Relaxed surfaces of Pd5SbSe (P4/mmm)

Miller indices refer to the conventional cell with roughly a = 4.1 Å, c = 7.0 Å. A slab's termination, or an adsorbate's site, needn't be the most stable one. Unless it was free, the lattice is the bulk crystal's, which may come from another functional.

A (001) slab (20 Pd, 4 Sb and 4 Se atoms), relaxed in r2SCAN with the first 18 atoms held:
28
Lattice="5.8566 0 0 0 5.8566 0 0 0 28.0394" pbc="T T F"
Pd 0 0 10.58
Sb 2.928 0 10.58
Sb 0 2.928 10.58
Pd 2.928 2.928 10.58
Pd 1.464 1.464 12.485
Pd 4.392 1.464 12.485
Pd 1.464 4.392 12.485
Pd 4.392 4.392 12.485
Se 0 0 14.02
Se 2.928 2.928 14.02
Pd 1.464 1.464 15.554
Pd 4.392 1.464 15.554
Pd 1.464 4.392 15.554
Pd 4.392 4.392 15.554
Pd 0 0 17.46
Sb 2.928 0 17.46
Sb 0 2.928 17.46
Pd 2.928 2.928 17.46
Se 0 0 7.408
Pd 1.491 1.491 8.748
Pd 4.366 1.491 8.748
Pd 1.491 4.366 8.748
Pd 4.366 4.366 8.748
Pd 1.438 1.438 19.292
Pd 4.419 1.438 19.292
Pd 1.438 4.419 19.292
Pd 4.419 4.419 19.292
Se 2.928 2.928 20.631

A (001) slab (20 Pd, 4 Sb and 4 Se atoms), relaxed in r2SCAN with the first 15 atoms held:
28
Lattice="5.8566 0 0 0 5.8566 0 0 0 28.0394" pbc="T T F"
Se 0 0 6.158
Pd 1.491 1.491 7.498
Pd 4.366 1.491 7.498
Pd 1.491 4.366 7.498
Pd 4.366 4.366 7.498
Pd 0 0 9.33
Sb 2.928 0 9.33
Sb 0 2.928 9.33
Pd 2.928 2.928 9.33
Pd 1.464 1.464 11.235
Pd 4.392 1.464 11.235
Pd 1.464 4.392 11.235
Pd 4.392 4.392 11.235
Se 0 0 12.77
Se 2.928 2.928 12.77
Pd 1.456 1.456 14.291
Pd 4.401 1.456 14.291
Pd 1.456 4.401 14.291
Pd 4.401 4.401 14.291
Pd 2.928 2.928 16.118
Pd 0 0 16.194
Sb 2.928 0 16.282
Sb 0 2.928 16.282
Pd 1.446 1.446 18.052
Pd 4.411 1.446 18.052
Pd 1.446 4.411 18.052
Pd 4.411 4.411 18.052
Se 2.928 2.928 19.407

A (001) slab with H added as an adsorbate (1 H, 40 Pd, 8 Sb and 8 Se atoms), relaxed in r2SCAN with the first 30 atoms held:
57
Lattice="5.8566 5.8566 0 -5.8566 5.8566 0 0 0 28.0394" pbc="T T F"
Se 0 0 6.158
Se 0 5.857 6.158
Pd -1.491 1.491 7.498
Pd 1.491 1.491 7.498
Pd -4.366 4.366 7.498
Pd -1.491 4.366 7.498
Pd 1.491 4.366 7.498
Pd 4.366 4.366 7.498
Pd -1.491 7.347 7.498
Pd 1.491 7.347 7.498
Pd 0 0 9.33
Pd -2.928 2.928 9.33
Sb 0 2.928 9.33
Pd 2.928 2.928 9.33
Sb -2.928 5.857 9.33
Pd 0 5.857 9.33
Sb 2.928 5.857 9.33
Sb 0 8.785 9.33
Pd -1.464 1.464 11.235
Pd 1.464 1.464 11.235
Pd -4.392 4.392 11.235
Pd -1.464 4.392 11.235
Pd 1.464 4.392 11.235
Pd 4.392 4.392 11.235
Pd -1.464 7.321 11.235
Pd 1.464 7.321 11.235
Se 0 0 12.77
Se -2.928 2.928 12.77
Se 2.928 2.928 12.77
Se 0 5.857 12.77
Pd -1.452 1.452 14.313
Pd 1.452 1.452 14.313
Pd -4.405 4.405 14.313
Pd -1.462 4.395 14.288
Pd 1.462 4.395 14.288
Pd 4.405 4.405 14.313
Pd -1.462 7.319 14.288
Pd 1.462 7.319 14.288
Pd -2.928 2.928 16.149
Pd 2.928 2.928 16.149
Pd 0 0 16.216
Pd 0 5.857 16.2
Sb 0 2.963 16.26
Sb -2.894 5.857 16.26
Sb 2.894 5.857 16.26
Sb 0 8.75 16.26
Pd -1.434 1.434 18.092
Pd 1.434 1.434 18.092
Pd -4.422 4.422 18.092
Pd -1.45 4.407 18.059
Pd 1.45 4.407 18.059
Pd 4.422 4.422 18.092
Pd -1.45 7.306 18.059
Pd 1.45 7.306 18.059
H 0 0 18.221
Se -2.928 2.928 19.42
Se 2.928 2.928 19.42

A (001) slab (40 Pd, 8 Sb and 8 Se atoms), relaxed in r2SCAN with the first 30 atoms held:
56
Lattice="5.8566 5.8566 0 -5.8566 5.8566 0 0 0 28.0394" pbc="T T F"
Se 0 0 6.158
Se 0 5.857 6.158
Pd -1.491 1.491 7.498
Pd 1.491 1.491 7.498
Pd -4.366 4.366 7.498
Pd -1.491 4.366 7.498
Pd 1.491 4.366 7.498
Pd 4.366 4.366 7.498
Pd -1.491 7.347 7.498
Pd 1.491 7.347 7.498
Pd 0 0 9.33
Pd -2.928 2.928 9.33
Sb 0 2.928 9.33
Pd 2.928 2.928 9.33
Sb -2.928 5.857 9.33
Pd 0 5.857 9.33
Sb 2.928 5.857 9.33
Sb 0 8.785 9.33
Pd -1.464 1.464 11.235
Pd 1.464 1.464 11.235
Pd -4.392 4.392 11.235
Pd -1.464 4.392 11.235
Pd 1.464 4.392 11.235
Pd 4.392 4.392 11.235
Pd -1.464 7.321 11.235
Pd 1.464 7.321 11.235
Se 0 0 12.77
Se -2.928 2.928 12.77
Se 2.928 2.928 12.77
Se 0 5.857 12.77
Pd -1.456 1.456 14.29
Pd 1.456 1.456 14.29
Pd -4.4 4.4 14.29
Pd -1.456 4.401 14.291
Pd 1.456 4.401 14.291
Pd 4.4 4.4 14.29
Pd -1.456 7.312 14.291
Pd 1.456 7.312 14.291
Pd -2.928 2.928 16.12
Pd 2.928 2.928 16.12
Pd 0 0 16.192
Pd 0 5.857 16.194
Sb 0 2.929 16.281
Sb -2.928 5.857 16.281
Sb 2.928 5.857 16.281
Sb 0 8.784 16.281
Pd -1.445 1.445 18.05
Pd 1.445 1.445 18.05
Pd -4.411 4.411 18.05
Pd -1.444 4.412 18.054
Pd 1.444 4.412 18.054
Pd 4.411 4.411 18.05
Pd -1.444 7.301 18.054
Pd 1.444 7.301 18.054
Se -2.928 2.928 19.405
Se 2.928 2.928 19.405

A (001) slab with CO added as an adsorbate (1 C, 1 O, 40 Pd, 8 Sb and 8 Se atoms), relaxed in r2SCAN with the first 30 atoms held:
58
Lattice="5.8566 5.8566 0 -5.8566 5.8566 0 0 0 28.0394" pbc="T T F"
Se 0 0 6.158
Se 0 5.857 6.158
Pd -1.491 1.491 7.498
Pd 1.491 1.491 7.498
Pd -4.366 4.366 7.498
Pd -1.491 4.366 7.498
Pd 1.491 4.366 7.498
Pd 4.366 4.366 7.498
Pd -1.491 7.347 7.498
Pd 1.491 7.347 7.498
Pd 0 0 9.33
Pd -2.928 2.928 9.33
Sb 0 2.928 9.33
Pd 2.928 2.928 9.33
Sb -2.928 5.857 9.33
Pd 0 5.857 9.33
Sb 2.928 5.857 9.33
Sb 0 8.785 9.33
Pd -1.464 1.464 11.235
Pd 1.464 1.464 11.235
Pd -4.392 4.392 11.235
Pd -1.464 4.392 11.235
Pd 1.464 4.392 11.235
Pd 4.392 4.392 11.235
Pd -1.464 7.321 11.235
Pd 1.464 7.321 11.235
Se 0 0 12.77
Se -2.928 2.928 12.77
Se 2.928 2.928 12.77
Se 0 5.857 12.77
Pd -4.373 7.252 14.178
Pd 4.379 7.257 14.189
Pd -1.498 4.432 14.323
Pd 1.491 4.426 14.322
Pd -1.44 7.376 14.303
Pd 1.44 7.37 14.297
Pd -1.45 10.247 14.596
Pd 1.437 10.243 14.569
Pd -2.711 2.73 16.207
Pd 2.69 2.719 16.212
Pd 0 5.893 16.237
Pd 0.011 0.299 16.257
Sb -0.007 3.031 16.268
Sb -2.883 5.888 16.262
Sb 2.873 5.896 16.264
Sb 0.003 8.703 16.29
Pd -4.4 4.435 17.897
Pd 4.396 4.435 17.883
Pd -1.47 4.461 18.084
Pd 1.47 4.462 18.086
Pd -1.465 7.355 18.105
Pd 1.461 7.355 18.113
Pd -1.401 1.451 18.382
Pd 1.401 1.451 18.397
Se -3.006 3.046 19.471
Se 3.01 3.049 19.469
C -0.001 0.812 19.695
O -0.011 0.378 20.768

A (001) slab with CO added as an adsorbate (1 C, 1 O, 40 Pd, 8 Sb and 8 Se atoms), relaxed in r2SCAN with the first 30 atoms held:
58
Lattice="5.8566 5.8566 0 -5.8566 5.8566 0 0 0 28.0394" pbc="T T F"
Se 0 0 6.158
Se 0 5.857 6.158
Pd -1.491 1.491 7.498
Pd 1.491 1.491 7.498
Pd -4.366 4.366 7.498
Pd -1.491 4.366 7.498
Pd 1.491 4.366 7.498
Pd 4.366 4.366 7.498
Pd -1.491 7.347 7.498
Pd 1.491 7.347 7.498
Pd 0 0 9.33
Pd -2.928 2.928 9.33
Sb 0 2.928 9.33
Pd 2.928 2.928 9.33
Sb -2.928 5.857 9.33
Pd 0 5.857 9.33
Sb 2.928 5.857 9.33
Sb 0 8.785 9.33
Pd -1.464 1.464 11.235
Pd 1.464 1.464 11.235
Pd -4.392 4.392 11.235
Pd -1.464 4.392 11.235
Pd 1.464 4.392 11.235
Pd 4.392 4.392 11.235
Pd -1.464 7.321 11.235
Pd 1.464 7.321 11.235
Se 0 0 12.77
Se -2.928 2.928 12.77
Se 2.928 2.928 12.77
Se 0 5.857 12.77
Pd 1.456 1.456 14.303
Pd -1.465 4.392 14.303
Pd 1.467 4.393 14.302
Pd 4.4 4.4 14.317
Pd -1.464 7.323 14.302
Pd 1.465 7.322 14.302
Pd 4.399 7.312 14.309
Pd 1.455 10.256 14.309
Pd 0.007 0.007 16.171
Pd -2.928 2.928 16.18
Pd 2.921 2.921 16.18
Sb 0.001 2.97 16.245
Sb -2.887 5.857 16.245
Pd 0.001 5.857 16.225
Sb 2.887 5.857 16.246
Sb 0.001 8.744 16.246
Pd -1.401 1.403 18.128
Pd 1.403 1.403 18.136
Pd -1.463 4.393 18.061
Pd 1.464 4.393 18.062
Pd -4.454 4.455 18.128
Pd 4.455 4.455 18.12
Pd -1.463 7.321 18.062
Pd 1.465 7.321 18.062
C 0.004 0.004 19.172
Se -2.927 2.929 19.441
Se 2.933 2.933 19.441
O 5.853 5.853 20.349

A (001) slab with H added as an adsorbate (1 H, 40 Pd, 8 Sb and 8 Se atoms), relaxed in r2SCAN with the first 30 atoms held:
57
Lattice="5.8566 5.8566 0 -5.8566 5.8566 0 0 0 28.0394" pbc="T T F"
Se 0 0 6.158
Se 0 5.857 6.158
Pd -1.491 1.491 7.498
Pd 1.491 1.491 7.498
Pd -4.366 4.366 7.498
Pd -1.491 4.366 7.498
Pd 1.491 4.366 7.498
Pd 4.366 4.366 7.498
Pd -1.491 7.347 7.498
Pd 1.491 7.347 7.498
Pd 0 0 9.33
Pd -2.928 2.928 9.33
Sb 0 2.928 9.33
Pd 2.928 2.928 9.33
Sb -2.928 5.857 9.33
Pd 0 5.857 9.33
Sb 2.928 5.857 9.33
Sb 0 8.785 9.33
Pd -1.464 1.464 11.235
Pd 1.464 1.464 11.235
Pd -4.392 4.392 11.235
Pd -1.464 4.392 11.235
Pd 1.464 4.392 11.235
Pd 4.392 4.392 11.235
Pd -1.464 7.321 11.235
Pd 1.464 7.321 11.235
Se 0 0 12.77
Se -2.928 2.928 12.77
Se 2.928 2.928 12.77
Se 0 5.857 12.77
Pd 1.066 1.843 14.205
Pd -1.046 4.01 14.228
Pd -4.016 4.789 14.204
Pd 1.846 4.812 14.229
Pd -1.849 6.9 14.227
Pd 4.012 6.923 14.206
Pd 1.043 7.704 14.229
Pd -1.068 9.871 14.205
Pd -2.931 2.93 16.046
Pd 2.929 2.929 16.045
Pd -0.002 0.001 16.156
Pd -0.002 5.858 16.168
Sb 0.003 2.896 16.392
Sb -2.964 5.854 16.392
Sb 2.959 5.863 16.394
Sb -0.006 8.818 16.393
Pd -1.444 1.481 18.091
Pd -1.461 4.438 18.114
Pd 1.418 4.398 18.114
Pd 4.376 4.416 18.091
Pd -4.378 7.3 18.091
Pd -1.421 7.316 18.117
Pd 1.457 7.276 18.118
Pd 1.44 10.235 18.091
H -0.005 5.864 18.204
Se -2.93 2.93 19.472
Se 2.927 2.931 19.472

A (001) slab (40 Pd, 8 Sb and 8 Se atoms), relaxed in r2SCAN with the first 30 atoms held:
56
Lattice="5.8566 5.8566 0 -5.8566 5.8566 0 0 0 28.0394" pbc="T T F"
Se 0 0 6.158
Se 0 5.857 6.158
Pd -1.491 1.491 7.498
Pd 1.491 1.491 7.498
Pd -4.366 4.366 7.498
Pd -1.491 4.366 7.498
Pd 1.491 4.366 7.498
Pd 4.366 4.366 7.498
Pd -1.491 7.347 7.498
Pd 1.491 7.347 7.498
Pd 0 0 9.33
Pd -2.928 2.928 9.33
Sb 0 2.928 9.33
Pd 2.928 2.928 9.33
Sb -2.928 5.857 9.33
Pd 0 5.857 9.33
Sb 2.928 5.857 9.33
Sb 0 8.785 9.33
Pd -1.464 1.464 11.235
Pd 1.464 1.464 11.235
Pd -4.392 4.392 11.235
Pd -1.464 4.392 11.235
Pd 1.464 4.392 11.235
Pd 4.392 4.392 11.235
Pd -1.464 7.321 11.235
Pd 1.464 7.321 11.235
Se 0 0 12.77
Se -2.928 2.928 12.77
Se 2.928 2.928 12.77
Se 0 5.857 12.77
Pd 1.04 1.861 14.201
Pd -1.04 3.995 14.199
Pd -3.995 4.816 14.2
Pd 1.861 4.816 14.2
Pd -1.862 6.896 14.199
Pd 3.995 6.895 14.199
Pd 1.041 7.718 14.201
Pd -1.039 9.851 14.199
Pd -2.926 2.929 16.005
Pd 2.93 2.929 16.005
Pd -0.001 5.856 16.138
Pd 5.856 5.856 16.139
Sb -0.002 2.928 16.399
Sb -2.928 5.857 16.4
Sb 2.928 5.856 16.399
Sb -0.001 8.785 16.399
Pd -1.437 1.471 18.074
Pd -1.473 4.419 18.072
Pd 1.436 4.384 18.07
Pd 4.384 4.42 18.074
Pd -4.386 7.293 18.072
Pd -1.438 7.328 18.072
Pd 1.471 7.293 18.07
Pd 1.436 10.241 18.072
Se 2.927 2.928 19.448
Se 2.927 8.784 19.448
